Relaxed crystal structures

BaZnPF (P4/nmm), relaxed in r2SCAN+rVV10:
{"group": "P4/nmm", "origin": 2, "cell": {"a": 4.123, "c": 9.425}, "sites": [["Ba", "2c", 0.25, 0.25, 0.3308], ["Zn", "2a", 0.75, 0.25, 0], ["P", "2c", 0.25, 0.25, 0.8519], ["F", "2b", 0.75, 0.25, 0.5]]}

Zn2PF (I-42d), relaxed in r2SCAN:
{"group": "I-42d", "cell": {"a": 4.956, "c": 11.338}, "sites": [["P", "4a", 0, 0, 0], ["F", "4b", 0, 0, 0.5], ["Zn", "8d", 0.2553, 0.25, 0.125]]}

Zn2PF (P21), relaxed in r2SCAN+rVV10:
{"group": "P2_1", "cell": {"a": 4.117, "b": 5.113, "c": 6.288, "beta": 106.96}, "sites": [["Zn", "2a", 0.1616, 0, 0.4733], ["Zn", "2a", 0.3109, 0.5251, 0.0923], ["P", "2a", 0.132, 0.2169, 0.8022], ["F", "2a", 0.4506, 0.2425, 0.3606]]}

Zn3PF3 (Pm-3m), relaxed in r2SCAN:
{"group": "Pm-3m", "cell": {"a": 4.587}, "sites": [["P", "1a", 0, 0, 0], ["Zn", "3d", 0.5, 0, 0], ["F", "3c", 0, 0.5, 0.5]]}

Zn3PF3 (I4mm), relaxed in r2SCAN+rVV10:
{"group": "I4mm", "cell": {"a": 4.274, "c": 11.552}, "sites": [["Zn", "2a", 0, 0, 0], ["Zn", "4b", 0, 0.5, 0.2803], ["P", "2a", 0, 0, 0.1966], ["F", "2a", 0, 0, 0.8238], ["F", "4b", 0, 0.5, 0.452]]}

BaZn2PF3 (P4mm), relaxed in r2SCAN:
{"group": "P4mm", "cell": {"a": 4.37, "c": 6.361}, "sites": [["Zn", "2c", 0.5, 0, 0], ["P", "1a", 0, 0, 0.8298], ["F", "1b", 0.5, 0.5, 0.0395], ["F", "2c", 0.5, 0, 0.3083], ["Ba", "1b", 0.5, 0.5, 0.513]]}

Zn3P2F2 (P-3m1), relaxed in r2SCAN:
{"group": "P-3m1", "cell": {"a": 3.849, "c": 8.832}, "sites": [["Zn", "1a", 0, 0, 0], ["F", "2d", "1/3", "2/3", 0.0751], ["Zn", "2d", "1/3", "2/3", 0.3135], ["P", "2c", 0, 0, 0.3759]]}

Zn3P2F2 (P2), relaxed in r2SCAN+rVV10:
{"group": "P2", "cell": {"a": 5.737, "b": 4.078, "c": 5.461, "beta": 118.7}, "sites": [["Zn", "1b", 0, 0.115, 0.5], ["Zn", "2e", 0.3502, 0.5143, 0.1754], ["P", "2e", 0.1802, 0.0154, 0.9707], ["F", "2e", 0.274, 0.4929, 0.5139]]}

ZnP4 (P21/c), relaxed in r2SCAN+rVV10:
{"group": "P2_1/c", "cell": {"a": 5.002, "b": 5.003, "c": 7.371, "beta": 100.48}, "sites": [["Zn", "2a", 0, 0, 0], ["P", "4e", 0.2385, 0.2926, 0.2474], ["P", "4e", 0.6063, 0.1162, 0.404]]}
